Relaxed structures: Pnma GdGaO3(100) on F-43m BN(110)

1 cell of GdGaO3(100) on 4 of BN(110), with [001] along [1-10]; the film is strained by −3.4% and −4.7% in the plane and +4.0% along its normal. The learned potential PET-MAD placed the film on the substrate, for up to three pairs of terminations. DFT then relaxed up to 6 Å on each side of the interface, with the rest of the substrate held and the rest of the film rigid, and the same atoms of each slab alone.

The strained slab of Pnma GdGaO3(100) alone (14 Ga, 14 Gd and 42 O atoms), relaxed in r2SCAN+rVV10:
70
Lattice="5.1061 0 0 0 7.2211 0 0 0 32" pbc="T T F"
O 2.784 0.615 6.468
O 2.784 3.953 6.468
Gd 3.703 5.895 6.896
O 0.542 2.284 7.034
O 1.048 5.895 7.024
Ga 1.17 0.563 7.416
Ga 1.17 4.005 7.416
Gd 3.559 2.284 7.724
O 4.612 0.123 8.523
O 4.612 4.445 8.523
O 1.996 0.789 9.154
O 1.996 3.779 9.154
Gd 0.892 5.895 9.782
O 4.104 2.284 10.039
Ga 3.61 0.483 10.233
Ga 3.611 4.085 10.233
O 3.08 5.895 10.408
Gd 1.157 2.284 10.707
O 0.081 0.11 11.377
O 0.081 4.458 11.376
O 2.63 0.872 11.999
O 2.63 3.697 12.001
Gd 3.711 5.895 12.677
O 0.519 2.284 12.94
Ga 1.05 0.479 13.123
Ga 1.05 4.089 13.124
O 1.582 5.895 13.307
Gd 3.495 2.284 13.57
O 4.577 0.086 14.248
O 4.578 4.481 14.246
O 2.024 0.87 14.877
O 2.025 3.697 14.876
Gd 0.943 5.895 15.553
O 4.136 2.284 15.815
Ga 3.604 0.479 15.999
Ga 3.604 4.089 16
O 3.073 5.894 16.183
Gd 1.159 2.284 16.446
O 0.076 0.085 17.125
O 0.077 4.482 17.122
O 2.63 0.872 17.751
O 2.63 3.697 17.752
Gd 3.711 5.895 18.429
O 0.519 2.284 18.691
Ga 1.05 0.479 18.875
Ga 1.05 4.089 18.875
O 1.582 5.895 19.059
Gd 3.495 2.284 19.322
O 4.577 0.086 20
O 4.578 4.481 19.998
O 2.027 0.863 20.61
O 2.029 3.705 20.61
Gd 0.957 5.895 21.265
O 4.156 2.285 21.561
Ga 3.6 0.471 21.747
Ga 3.6 4.099 21.748
O 3.063 5.895 21.967
Gd 1.21 2.284 22.204
O 0.119 0.129 22.786
O 0.122 4.436 22.783
O 2.614 0.853 23.457
O 2.615 3.717 23.458
Gd 3.639 5.898 24.257
Ga 0.931 0.367 24.517
Ga 0.933 4.204 24.515
O 0.862 2.285 24.707
Gd 3.625 2.287 24.973
O 1.596 5.896 24.951
O 4.424 0.319 25.487
O 4.427 4.255 25.485
